Relaxed point defects in Tm2Si9B36C (Cm)

Each is one defect in a periodic cell, named by the atoms that it adds and removes. Nearby atoms may have rearranged, and its site needn't be the most stable one. Unless it was free, the lattice is the bulk crystal's, which may come from another functional.

One interstitial Si atom (B72C2Si19Tm4, charge -2), loosely relaxed in r2SCAN:
97
Lattice="4.1016 5.0428 7.6877 -4.1016 5.0428 -7.6877 -8.3459 5.0428 7.6796" pbc="T T T"
B -4.629 5.894 -4.006
B -6.348 6.471 -3.912
B -3.734 7.106 -3.025
B -6.539 7.878 -2.893
B -5.348 6.589 -2.495
B -4.934 8.29 -2.3
Si -2.104 3.069 -1.86
Si -2.104 6.955 -1.885
Si -8.286 8.119 -1.923
Si -5.715 5.026 -1.231
B -4.245 9.146 -0.983
B -2.518 8.607 -0.703
Si -2.113 5.019 -0.558
Tm -6.194 7.53 0.025
B -4.79 10.061 0.441
Si -4.174 5.035 0.569
B -3.734 8.601 0.624
B -2.038 9.148 0.942
Si -0.52 5.003 1.197
Si -11.654 9.803 1.153
Si -6.671 10.063 1.255
B -3.454 10.059 1.566
Si -4.111 3.075 1.862
Si -4.121 6.988 1.893
Si -10.358 8.113 1.939
B -1.302 1.781 2.315
B -7.531 6.873 2.325
B -1.298 8.245 2.33
B -0.819 3.495 2.517
B -0.851 6.521 2.53
B -7.044 8.577 2.536
B -7.028 11.636 2.503
B 0.367 2.226 2.902
B -5.883 7.28 2.902
B 0.352 7.756 2.948
B -2.449 2.994 3.012
B -2.478 7.032 3.048
B -8.675 8.101 3.017
Si -3.511 10.061 3.504
B -6.786 5.938 3.704
B -0.536 9.166 3.685
B -8.515 6.544 3.788
B -2.275 8.599 3.795
B 0.167 3.718 3.987
B -1.594 4.162 4.029
B -1.623 5.856 4.048
B 0.142 6.303 4.003
B -6.042 8.791 3.992
B -7.795 9.254 4.031
B -7.785 10.949 4.012
B -6.016 11.41 3.959
C -5.133 10.102 4.342
C 1.061 5.022 4.354
B -5.882 7.148 4.664
B 0.343 7.958 4.692
B -5.851 13.069 4.655
B -2.484 7.201 4.831
B -8.68 7.946 4.814
B -8.657 12.253 4.812
B -7.518 6.629 5.192
B -1.276 8.481 5.21
B -0.871 6.775 5.4
B -7.041 8.325 5.4
B -7.034 11.867 5.367
Si -4.277 7.01 5.835
B 1.207 5.021 5.96
B -4.967 10.106 5.955
Si -7.862 4.99 6.459
B -0.16 5.917 6.719
B -6.334 9.196 6.706
B -6.333 11.017 6.693
Si -3.857 5 7.038
B 1.571 6.464 6.985
B -4.632 8.685 7.01
B -4.622 11.571 6.988
B 2.598 5.027 7.143
B -3.574 10.118 7.193
Tm -2.155 7.5 7.631
Si -5.842 5.783 7.661
Tm -8.226 7.414 7.726
Tm -8.359 12.51 7.65
B -6.912 10.145 8.107
B 0.368 6.482 8.312
B -5.83 11.621 8.291
B -5.86 8.732 8.35
B 2.064 5.931 8.634
B -4.148 11.047 8.642
B -4.158 9.217 8.651
B -5.593 10.181 9.26
Si -6.163 7.108 9.565
B -3.408 8.309 10.006
B -1.756 7.882 10.577
B -4.549 7.077 10.718
Si -5.655 10.106 11.204
B -2.658 9.229 11.371
B -4.394 8.643 11.487
B -3.359 8.52 12.883

One interstitial Si atom (B72C2Si19Tm4, charge +1, atomic moments summing to 0.5 μB), loosely relaxed in r2SCAN:
97
Lattice="4.1016 5.0428 7.6877 -4.1016 5.0428 -7.6877 -8.3459 5.0428 7.6796" pbc="T T T"
B -4.642 5.915 -3.989
B -6.377 6.496 -3.882
B -3.743 7.128 -3.007
B -6.548 7.905 -2.85
B -5.353 6.611 -2.48
B -4.919 8.314 -2.285
Si -2.102 3.09 -1.872
Si -2.102 6.983 -1.864
Si -8.338 8.15 -1.861
Si -5.715 5.043 -1.229
B -4.23 9.174 -0.982
B -2.516 8.632 -0.688
Si -2.116 5.037 -0.548
Tm -6.248 7.571 0.031
B -4.808 10.084 0.428
Si -4.167 5.043 0.557
B -3.74 8.627 0.626
Si -10.416 10.104 0.574
B -2.043 9.174 0.959
Si -0.517 5.038 1.204
Si -6.74 10.087 1.238
B -3.48 10.086 1.578
Si -4.13 3.099 1.88
Si -4.131 6.989 1.88
Si -10.341 8.132 1.879
B -1.303 1.785 2.321
B -7.536 6.843 2.334
B -1.298 8.291 2.324
B -0.821 3.511 2.504
B -0.809 6.569 2.5
B -7.051 8.558 2.534
B -7.049 11.613 2.53
B 0.345 2.224 2.898
B -5.88 7.268 2.915
B 0.348 7.86 2.893
B -2.451 3.001 3.01
B -2.447 7.063 3.011
B -8.685 8.071 3.034
Si -3.535 10.078 3.518
B -6.777 5.919 3.707
B -0.54 9.209 3.696
B -8.503 6.511 3.807
B -2.289 8.617 3.811
Si -3.563 5.09 3.933
B 0.19 3.744 3.981
B -1.568 4.156 4.017
B -1.56 5.918 4.022
B 0.206 6.34 3.968
B -6.044 8.781 3.992
B -7.807 9.236 4.029
B -7.81 10.927 4.033
B -6.035 11.388 3.983
C 1.074 5.043 4.354
C -5.15 10.087 4.357
B -5.873 7.13 4.687
B 0.359 7.998 4.674
B -5.876 13.038 4.681
B -2.447 7.211 4.845
B -8.672 7.928 4.825
B -8.677 12.235 4.827
B -7.487 6.622 5.21
B -1.251 8.512 5.212
B -0.823 6.811 5.402
B -7.048 8.319 5.399
B -7.056 11.848 5.396
Si -4.231 6.954 5.84
B 1.239 5.038 5.963
B -4.978 10.079 5.96
Si -7.844 5.036 6.449
B -0.125 5.948 6.715
B -6.343 9.169 6.705
B -6.344 10.992 6.714
B 1.587 6.488 7.003
B -4.631 8.64 7.003
B -4.631 11.519 7.003
Si -4.235 5.026 7.186
B 2.637 5.04 7.198
B -3.577 10.082 7.202
Tm -8.331 7.544 7.669
Tm -2.146 7.583 7.73
Tm -8.335 12.614 7.673
B -6.917 10.081 8.113
B 0.364 6.504 8.319
B -5.853 8.622 8.317
B -5.852 11.549 8.317
B 2.061 5.952 8.655
B -4.159 9.176 8.654
B -4.158 10.998 8.662
B -5.595 10.087 9.267
Si -6.237 7.006 9.581
B -3.427 8.282 10.028
B -1.776 7.861 10.601
B -4.584 7.048 10.728
Si -5.643 10.082 11.206
B -2.673 9.208 11.392
B -4.412 8.613 11.504
B -3.386 8.5 12.904

One interstitial Si atom (B72C2Si19Tm4, charge +3, atomic moments summing to 0.6 μB), loosely relaxed in r2SCAN:
97
Lattice="4.1016 5.0428 7.6877 -4.1016 5.0428 -7.6877 -8.3459 5.0428 7.6796" pbc="T T T"
B -4.645 5.916 -3.993
B -6.376 6.487 -3.882
B -3.739 7.124 -3.007
B -6.556 7.913 -2.853
B -5.362 6.625 -2.483
B -4.911 8.308 -2.276
Si -2.1 3.082 -1.879
Si -2.099 6.991 -1.87
Si -8.347 8.149 -1.89
Si -5.778 5.042 -1.278
B -4.223 9.173 -0.983
B -2.505 8.636 -0.698
Si -2.116 5.045 -0.57
Tm -6.337 7.599 -0.009
B -4.797 10.085 0.426
Si -4.226 5.051 0.515
Si -10.405 10.085 0.548
B -3.718 8.637 0.616
B -2.027 9.177 0.95
Si -0.479 5.039 1.167
Si -6.732 10.085 1.233
B -3.462 10.089 1.566
Si -4.17 3.04 1.852
Si -4.167 7.057 1.859
Si -10.335 8.142 1.868
B -1.297 1.787 2.311
Si -2.591 5.03 2.343
B -7.54 6.843 2.315
B -1.29 8.295 2.312
B -0.785 3.496 2.513
B -0.783 6.589 2.506
B -7.056 8.556 2.516
B -7.052 11.615 2.512
B 0.365 2.205 2.904
B -5.887 7.264 2.906
B 0.366 7.881 2.898
B -2.456 2.989 3.04
B -2.458 7.088 3.043
B -8.687 8.076 3.018
Si -3.545 10.082 3.511
B -6.78 5.917 3.687
B -0.543 9.212 3.687
B -8.509 6.514 3.787
B -2.287 8.638 3.809
B 0.201 3.737 3.982
B -1.555 4.158 4.046
B -1.562 5.917 4.044
B 0.212 6.346 3.966
B -6.048 8.781 3.975
B -7.808 9.237 4.013
B -7.811 10.928 4.017
B -6.037 11.391 3.963
C 1.071 5.045 4.349
C -5.158 10.089 4.338
B -5.873 7.123 4.665
B 0.362 8.002 4.669
B -5.874 13.048 4.66
B -2.459 7.209 4.838
B -8.672 7.933 4.809
B -8.677 12.232 4.809
B -7.489 6.626 5.186
B -1.261 8.497 5.207
B -0.82 6.812 5.405
B -7.048 8.319 5.379
B -7.055 11.851 5.375
Si -4.244 6.97 5.802
B -4.985 10.082 5.941
B 1.247 5.039 5.957
Si -7.833 5.039 6.412
B -0.121 5.95 6.713
B -6.35 9.165 6.687
B -6.35 11 6.696
B 1.597 6.487 6.992
B -4.643 8.632 6.987
B -4.641 11.532 6.987
Si -4.235 5.044 7.155
B 2.65 5.042 7.186
B -3.598 10.084 7.188
Tm -8.292 7.496 7.627
Tm -8.293 12.666 7.634
Tm -2.253 7.527 7.68
B -6.884 10.085 8.094
B 0.386 6.495 8.305
B -5.856 8.618 8.305
B -5.851 11.558 8.305
B 2.076 5.954 8.645
B -4.164 9.174 8.637
B -4.16 11 8.645
B -5.594 10.088 9.255
Si -6.231 6.995 9.563
B -3.433 8.283 10.009
B -1.785 7.869 10.593
B -4.585 7.045 10.711
Si -5.648 10.083 11.196
B -2.678 9.214 11.372
B -4.419 8.611 11.484
B -3.389 8.497 12.88

One interstitial B atom (B73C2Si18Tm4, charge +1), loosely relaxed in r2SCAN:
97
Lattice="4.1016 5.0428 7.6877 -4.1016 5.0428 -7.6877 -8.3459 5.0428 7.6796" pbc="T T T"
B -4.644 5.928 -3.983
B -6.379 6.496 -3.882
B -3.754 7.141 -3.007
B -6.566 7.904 -2.854
B -5.366 6.623 -2.478
B -4.942 8.326 -2.283
Si -2.097 3.093 -1.86
Si -2.111 6.979 -1.867
Si -8.341 8.12 -1.881
Si -5.713 5.044 -1.215
B -4.232 9.157 -0.968
B -2.516 8.62 -0.679
Si -2.127 5.047 -0.539
Tm -6.27 7.564 0.02
B -4.803 10.067 0.441
Si -4.169 5.012 0.582
Si -10.418 10.088 0.572
B -3.724 8.601 0.655
B -2.036 9.168 0.963
Si -0.523 5.036 1.203
Si -6.741 10.076 1.238
B -3.473 10.073 1.585
Si -4.139 3.07 1.884
Si -10.336 8.129 1.867
Si -4.145 6.919 1.959
B -1.317 1.799 2.33
B -7.55 6.833 2.329
B -1.268 8.302 2.323
B -0.855 3.527 2.521
B -0.777 6.58 2.501
B -7.061 8.548 2.529
B -7.058 11.605 2.527
B 0.331 2.24 2.905
B -5.901 7.257 2.924
B 0.372 7.87 2.9
B -2.48 3.003 3.023
B -2.399 7.083 3.018
B -8.694 8.068 3.028
Si -3.535 10.078 3.524
B -6.797 5.912 3.703
B -0.521 9.223 3.701
B -8.52 6.506 3.798
B -2.269 8.635 3.812
B 0.161 3.753 3.99
B -1.641 4.176 4.02
B -3.278 5.727 3.994
B -1.51 5.929 4.018
B 0.241 6.356 3.978
B -6.057 8.773 3.987
B -7.82 9.23 4.024
B -7.819 10.919 4.028
B -6.042 11.38 3.976
C -5.156 10.076 4.348
C 1.07 5.039 4.361
B -5.906 7.126 4.683
B 0.38 8.009 4.683
B -5.874 13.034 4.672
B -2.404 7.226 4.833
B -8.686 7.925 4.82
B -8.682 12.227 4.824
B -7.507 6.617 5.203
B -1.225 8.526 5.222
B -0.797 6.823 5.412
B -7.061 8.311 5.39
B -7.057 11.839 5.387
Si -4.235 6.848 5.738
B -4.98 10.062 5.949
B 1.239 5.03 5.972
Si -7.849 5.032 6.445
B -0.125 5.938 6.729
B -6.344 9.149 6.694
B -6.346 10.975 6.705
B 1.584 6.481 7.011
B -4.624 8.609 6.979
B -4.633 11.51 6.995
Si -4.236 4.997 7.164
B 2.637 5.032 7.203
B -3.581 10.067 7.195
Tm -8.329 12.593 7.63
Tm -8.325 7.529 7.678
Tm -2.194 7.57 7.738
B -6.919 10.064 8.103
B 0.362 6.495 8.33
B -5.853 8.6 8.303
B -5.855 11.533 8.309
B -4.166 9.159 8.643
B 2.061 5.95 8.662
B -4.165 10.984 8.655
B -5.602 10.068 9.26
Si -6.248 7.001 9.586
B -3.436 8.272 10.026
B -1.784 7.855 10.594
B -4.593 7.041 10.726
Si -5.651 10.07 11.202
B -2.676 9.205 11.387
B -4.417 8.606 11.501
B -3.388 8.491 12.897

One interstitial B atom (B73C2Si18Tm4, charge +3), loosely relaxed in r2SCAN:
97
Lattice="4.1016 5.0428 7.6877 -4.1016 5.0428 -7.6877 -8.3459 5.0428 7.6796" pbc="T T T"
B -4.636 5.944 -4.005
B -6.368 6.526 -3.903
B -3.75 7.19 -3.049
B -6.558 7.942 -2.871
B -5.369 6.638 -2.485
B -4.939 8.355 -2.3
Si -2.122 3.081 -1.918
Si -8.335 8.137 -1.872
Si -2.138 6.995 -1.804
Si -5.723 5.052 -1.248
B -4.238 9.194 -0.994
B -2.521 8.675 -0.704
Si -2.132 5 -0.567
Tm -0.109 2.587 -0.084
Tm -6.216 7.541 0.017
Tm 0.04 7.629 0.137
B -4.808 10.094 0.42
Si -4.202 5.067 0.559
B -3.74 8.635 0.617
Si -10.355 10.029 0.582
B -2.046 9.194 0.948
Si -0.538 5.074 1.198
Si -6.748 10.064 1.203
B -3.482 10.1 1.569
Si -4.133 3.107 1.864
Si -4.117 7.011 1.881
Si -10.329 8.109 1.901
B -1.327 1.822 2.303
B -7.534 6.807 2.32
B -1.316 8.307 2.325
B -0.857 3.555 2.504
B -0.848 6.591 2.511
B -7.061 8.528 2.513
B -7.035 11.577 2.504
B 0.333 2.277 2.891
B -5.875 7.248 2.889
B 0.334 7.879 2.889
B -2.475 3.049 3.014
B -2.474 7.078 3.024
B -8.688 8.014 3.037
B -8.642 12.035 3.013
Si -3.526 10.094 3.509
B -6.752 5.897 3.693
B -0.544 9.236 3.683
B -8.457 6.442 3.809
B -2.288 8.642 3.8
B 0.115 3.816 3.975
B -1.627 4.224 4.016
B -1.606 5.913 4.017
B 0.16 6.385 3.961
B -6.04 8.755 3.971
B -7.808 9.188 4.018
B -7.785 10.877 4.027
B -6.042 11.36 3.977
C 1.036 5.088 4.35
C -5.153 10.078 4.343
B 0.344 8.023 4.65
B -5.852 7.105 4.666
B -5.877 13.027 4.675
B -2.459 7.222 4.812
B -8.668 7.879 4.82
B -8.66 12.191 4.831
B -7.459 6.591 5.211
B -1.265 8.525 5.198
B -0.84 6.831 5.377
B -7.038 8.291 5.382
B -7.048 11.828 5.401
Si -4.218 6.977 5.807
B 1.228 5.069 5.954
B -4.984 10.07 5.95
Si -7.838 5.048 6.477
B -0.137 5.97 6.704
B -6.354 9.153 6.691
B -6.357 10.974 6.715
B 1.57 6.506 6.995
B -4.636 8.618 6.99
B -4.64 11.522 6.995
Si -4.219 5.052 7.139
B 2.638 5.067 7.192
B -3.587 10.079 7.185
Tm -2.108 7.546 7.62
B -6.938 10.071 8.1
B 0.356 6.521 8.312
B -5.856 8.619 8.299
B -5.86 11.535 8.312
B 2.055 5.976 8.643
B -4.165 9.164 8.639
B -4.162 10.982 8.649
B -5.605 10.066 9.238
Si -6.27 7.008 9.489
B -3.424 8.28 10
B -1.787 7.848 10.577
Si -5.738 10.098 11.158
B -2.644 9.206 11.38
B -5.91 7.728 11.528
B -4.383 8.592 11.501
B -3.377 8.499 12.923

One interstitial B atom (B73C2Si18Tm4, charge -1), loosely relaxed in r2SCAN:
97
Lattice="4.1016 5.0428 7.6877 -4.1016 5.0428 -7.6877 -8.3459 5.0428 7.6796" pbc="T T T"
B -4.644 5.924 -3.995
B -6.372 6.51 -3.891
B -3.734 7.138 -3.016
B -6.549 7.93 -2.865
B -5.355 6.639 -2.499
B -4.916 8.324 -2.29
Si -2.109 3.109 -1.861
Si -2.106 6.972 -1.853
Si -8.324 8.143 -1.871
Si -5.623 5.028 -1.353
B -4.219 9.171 -0.978
B -2.508 8.638 -0.688
Si -2.199 5.048 -0.506
Tm -0.008 2.52 0.001
Tm -0.013 7.562 0
Tm -6.195 7.444 0.094
B -4.787 10.086 0.432
B -3.722 8.633 0.64
Si -10.402 10.104 0.555
Si -4.365 5.044 0.719
B -2.03 9.179 0.959
Si -0.55 5.043 1.202
Si -6.736 10.085 1.2
B -3.465 10.093 1.576
Si -4.103 3.072 1.91
Si -4.096 7.036 1.919
Si -10.352 8.14 1.879
B -1.3 1.803 2.325
B -7.555 6.869 2.349
B -1.295 8.28 2.327
B -0.828 3.519 2.523
B -0.82 6.567 2.518
B -7.066 8.573 2.532
B -7.06 11.601 2.527
B 0.35 2.23 2.903
B -5.881 7.288 2.917
B 0.353 7.86 2.901
B -2.448 3.023 3.034
B -2.446 7.056 3.036
B -8.698 8.081 3.045
B -8.694 12.086 3.049
Si -3.521 10.082 3.517
B -6.782 5.924 3.698
B -0.54 9.205 3.688
B -8.506 6.515 3.805
B -2.276 8.615 3.799
B 0.18 3.742 3.986
B -1.576 4.193 4.027
B -1.577 5.887 4.028
B 0.191 6.345 3.974
B -6.056 8.784 3.992
B -7.813 9.239 4.039
B -7.813 10.929 4.041
B -6.046 11.391 3.984
C -5.148 10.088 4.349
C 1.078 5.046 4.352
B -5.868 7.129 4.68
B 0.367 7.992 4.666
B -5.869 13.043 4.678
B -2.449 7.194 4.821
B -8.681 7.935 4.833
B -8.685 12.234 4.833
B -7.488 6.624 5.208
B -1.25 8.484 5.186
B -0.823 6.802 5.39
B -7.052 8.32 5.397
B -7.063 11.849 5.394
Si -4.222 6.976 5.826
B 1.245 5.041 5.963
B -4.98 10.085 5.952
Si -7.841 5.039 6.453
B -0.118 5.952 6.717
B -6.35 9.163 6.707
B -6.354 11.001 6.714
B 1.593 6.494 7.003
B -4.663 8.617 6.997
B -4.666 11.559 7.004
Si -4.234 5.034 7.146
B 2.647 5.046 7.197
B -3.643 10.098 7.162
Tm -2.109 7.62 7.759
B -6.944 10.082 8.102
B -2.25 10.047 8.188
B 0.381 6.507 8.325
B -5.894 8.627 8.321
B -5.903 11.548 8.323
B -4.144 9.154 8.646
B 2.073 5.96 8.654
B -4.164 11.03 8.657
B -5.586 10.089 9.256
Si -6.242 7.005 9.58
B -3.439 8.263 10.04
B -1.773 7.845 10.606
Si -5.645 10.083 11.2
B -2.676 9.207 11.382
B -4.413 8.613 11.499
B -3.389 8.5 12.901

One interstitial B atom (B73C2Si18Tm4, charge -3), loosely relaxed in r2SCAN:
97
Lattice="4.1016 5.0428 7.6877 -4.1016 5.0428 -7.6877 -8.3459 5.0428 7.6796" pbc="T T T"
B -4.608 5.914 -4.002
B -6.338 6.474 -3.858
B -3.715 7.141 -3.037
B -6.522 7.898 -2.845
B -5.316 6.609 -2.487
B -4.892 8.314 -2.296
Si -2.081 3.062 -1.91
Si -2.088 7.001 -1.907
Si -8.303 8.132 -1.863
Si -5.753 5.032 -1.32
B -4.194 9.163 -0.987
Si -2.2 5.03 -0.69
B -2.476 8.63 -0.7
Tm 0.005 2.882 0.035
Tm 0.008 7.188 0.035
Tm -6.188 7.494 0.042
B -4.77 10.075 0.419
B -3.693 8.593 0.617
Si -10.377 10.071 0.565
Si -5.188 5.022 0.803
B -2.004 9.163 0.947
B -3.205 5.033 1.065
Si -6.711 10.077 1.179
Si -1.227 5.034 1.367
B -3.446 10.076 1.566
Si -10.325 8.123 1.848
Si -4.009 3.169 1.869
Si -4 6.9 1.862
B -1.296 1.776 2.332
B -7.5 6.827 2.326
B -1.293 8.289 2.335
B -0.848 3.478 2.545
B -0.847 6.593 2.542
B -7.005 8.542 2.504
B -7.003 11.611 2.501
B 0.366 2.236 2.884
B -5.818 7.257 2.907
B 0.368 7.836 2.882
B -8.651 8.048 3.01
B -2.442 2.955 3.085
B -2.442 7.113 3.088
Si -3.499 10.073 3.512
B -6.741 5.912 3.697
B -0.509 9.201 3.684
B -8.458 6.493 3.79
B -2.239 8.637 3.83
B 0.188 3.739 3.973
B -1.568 4.177 4.035
B -1.572 5.894 4.035
B 0.199 6.338 3.964
B -6.026 8.772 3.981
B -7.775 9.224 4.006
B -7.777 10.921 4.011
B -6.018 11.382 3.974
C 1.096 5.04 4.337
C -5.122 10.079 4.333
B 0.383 7.979 4.649
B -5.835 7.124 4.672
B -5.838 13.028 4.67
B -2.421 7.213 4.845
B -8.639 7.913 4.805
B -8.649 12.229 4.81
B -7.455 6.601 5.214
B -1.21 8.507 5.201
B -0.799 6.801 5.388
B -7.024 8.312 5.381
B -7.036 11.835 5.38
Si -4.2 6.972 5.824
B -4.961 10.077 5.938
B 1.275 5.033 5.956
Si -7.841 5.033 6.493
B -0.092 5.946 6.709
B -6.303 9.174 6.683
B -6.308 10.97 6.691
B 1.625 6.48 6.993
B -4.607 8.625 6.98
B -4.613 11.525 6.982
Si -4.223 5.041 7.131
B -3.59 10.082 7.115
B 2.669 5.035 7.188
Tm -2.089 7.6 7.719
B -6.883 10.075 8.09
B 0.407 6.517 8.309
B -5.829 8.635 8.297
B -5.834 11.52 8.301
B 2.099 5.952 8.644
B -4.12 9.175 8.625
B -4.126 10.986 8.632
B -5.553 10.078 9.24
Si -6.22 6.999 9.54
B -3.389 8.284 10.018
B -1.714 7.856 10.598
B -4.55 7.054 10.703
Si -5.618 10.074 11.183
B -2.64 9.198 11.384
B -4.371 8.613 11.488
B -3.358 8.502 12.908

One interstitial B atom (B73C2Si18Tm4, charge +2, atomic moments summing to 0.6 μB), loosely relaxed in r2SCAN:
97
Lattice="4.1016 5.0428 7.6877 -4.1016 5.0428 -7.6877 -8.3459 5.0428 7.6796" pbc="T T T"
B -4.696 5.928 -4.004
B -6.429 6.523 -3.899
B -3.825 7.141 -3.029
B -6.592 7.938 -2.874
B -5.419 6.629 -2.494
B -4.969 8.332 -2.302
Si -2.121 3.089 -1.908
Si -2.156 7.027 -1.902
Si -8.328 8.132 -1.859
Si -5.736 5.043 -1.253
B -4.249 9.18 -1.003
B -2.524 8.662 -0.718
Si -2.102 5.04 -0.587
Tm -0.098 2.556 -0.025
Tm -6.21 7.539 0
Tm -0.015 7.587 0.092
B -4.814 10.083 0.409
Si -4.181 5.055 0.539
B -3.746 8.624 0.605
Si -10.363 10.063 0.615
B -2.056 9.181 0.941
Si -0.54 5.055 1.212
Si -6.746 10.066 1.203
B -3.495 10.087 1.561
Si -4.122 3.098 1.847
Si -4.122 7.006 1.875
Si -10.349 8.118 1.893
B -1.365 1.81 2.313
B -7.532 6.815 2.325
B -1.324 8.292 2.32
B -0.886 3.534 2.511
B -0.852 6.581 2.511
B -7.066 8.537 2.519
B -7.003 11.593 2.504
B 0.265 2.241 2.896
B -5.875 7.262 2.893
B 0.328 7.872 2.889
B -2.504 3.042 3.02
B -2.48 7.065 3.022
B -8.695 8.02 3.038
Si -3.544 10.08 3.502
B -6.739 5.913 3.695
B -0.566 9.223 3.681
B -8.462 6.445 3.81
B -2.302 8.628 3.795
B 0.094 3.767 3.978
B -1.635 4.211 4.016
B -1.615 5.901 4.016
B 0.156 6.371 3.958
B -6.048 8.763 3.979
B -7.811 9.201 4.02
B -7.771 10.9 4.026
B -6.016 11.367 3.977
C 1.024 5.06 4.342
C -5.155 10.07 4.352
B -5.855 7.119 4.671
B 0.34 8.015 4.651
B -5.832 13.028 4.674
B -2.467 7.211 4.809
B -8.674 7.886 4.823
B -8.62 12.235 4.824
B -7.463 6.598 5.212
B -1.276 8.514 5.194
B -0.846 6.821 5.372
B -7.045 8.297 5.39
B -7.02 11.844 5.396
Si -4.222 6.977 5.813
B 1.219 5.056 5.945
B -4.984 10.067 5.959
Si -7.822 5.056 6.491
B -0.142 5.958 6.695
B -6.354 9.152 6.703
B -6.352 10.976 6.721
B 1.567 6.498 6.988
B -4.638 8.617 7
B -4.638 11.521 7.002
Si -4.233 5.044 7.143
B 2.632 5.056 7.187
B -3.588 10.074 7.192
Tm -2.103 7.545 7.613
B -6.933 10.073 8.112
B 0.351 6.509 8.3
B -5.857 8.618 8.315
B -5.857 11.541 8.319
B 2.04 5.962 8.642
B -4.156 9.166 8.645
B -4.158 10.986 8.654
B -5.594 10.071 9.246
Si -6.301 7.05 9.581
B -3.36 8.294 9.992
B -1.736 7.851 10.574
B -4.488 7.028 10.698
Si -5.726 10.079 11.171
B -2.578 9.219 11.378
B -5.748 7.923 11.486
B -4.251 8.651 11.494
B -3.313 8.517 12.93

One interstitial B atom (B73C2Si18Tm4, charge -2, atomic moments summing to 0.5 μB), loosely relaxed in r2SCAN:
97
Lattice="4.1016 5.0428 7.6877 -4.1016 5.0428 -7.6877 -8.3459 5.0428 7.6796" pbc="T T T"
B -4.617 5.913 -3.991
B -6.343 6.498 -3.892
B -3.714 7.114 -3.001
B -6.521 7.917 -2.872
B -5.336 6.611 -2.492
B -4.891 8.31 -2.293
Si -8.31 8.131 -1.883
Si -2.085 3.12 -1.846
Si -2.086 6.945 -1.842
Si -5.798 5.03 -1.334
B -4.191 9.163 -0.985
B -2.477 8.63 -0.696
Si -2.12 5.039 -0.416
Tm -6.214 7.511 0.019
B -4.766 10.076 0.422
B -3.693 8.592 0.624
Si -10.37 10.067 0.551
Si -5.472 5.023 0.85
B -3.493 5.037 1.008
B -2.007 9.168 0.956
Si -0.461 5.035 1.235
Si -6.71 10.079 1.181
B -3.449 10.079 1.573
Si -4.011 6.881 1.845
Si -4.017 3.195 1.85
Si -10.318 8.128 1.87
B -1.271 1.794 2.324
B -7.521 6.835 2.321
B -1.264 8.273 2.326
B -0.783 3.504 2.531
B -0.778 6.566 2.526
B -7.009 8.541 2.502
B -7.004 11.613 2.5
B 0.384 2.212 2.91
B -5.82 7.247 2.9
B 0.389 7.86 2.909
B -2.413 3.003 3.037
B -2.41 7.062 3.038
B -8.655 8.064 3.016
Si -3.497 10.073 3.517
B -6.758 5.914 3.692
B -0.515 9.202 3.694
B -8.478 6.507 3.786
B -2.244 8.612 3.798
B 0.212 3.726 3.995
B -1.543 4.184 4.023
B -1.543 5.884 4.023
B 0.224 6.348 3.982
B -6.024 8.77 3.977
B -7.774 9.227 4.009
B -7.775 10.92 4.014
B -6.016 11.384 3.972
C -5.127 10.079 4.341
C 1.109 5.039 4.352
B -5.842 7.124 4.664
B 0.388 8.002 4.681
B -5.843 13.029 4.664
B -2.418 7.191 4.817
B -8.658 7.932 4.813
B -8.664 12.214 4.817
B -7.465 6.617 5.195
B -1.23 8.5 5.197
B -0.797 6.803 5.389
B -7.038 8.315 5.38
B -7.05 11.832 5.38
Si -4.206 6.971 5.804
B -5.003 10.076 5.947
B 1.276 5.033 5.96
Si -7.816 5.031 6.444
B -0.089 5.945 6.711
B -6.354 9.164 6.697
B -6.361 10.978 6.705
B 1.625 6.483 6.997
B -4.64 8.623 6.979
B -4.643 11.525 6.98
Si -4.218 5.042 7.118
B -3.628 10.078 7.109
B 2.673 5.036 7.195
Tm -8.326 7.583 7.677
Tm -2.113 7.586 7.688
Tm -8.326 12.566 7.676
B -6.911 10.074 8.114
B 0.407 6.523 8.314
B -5.846 8.615 8.304
B -5.849 11.538 8.307
B -4.144 9.169 8.624
B -4.151 10.989 8.631
B 2.095 5.951 8.652
B -5.568 10.075 9.245
Si -6.212 6.989 9.564
B -3.405 8.276 10.014
B -1.715 7.866 10.592
B -4.551 7.04 10.71
Si -5.619 10.073 11.188
B -2.655 9.196 11.379
B -4.388 8.6 11.484
B -3.367 8.488 12.89
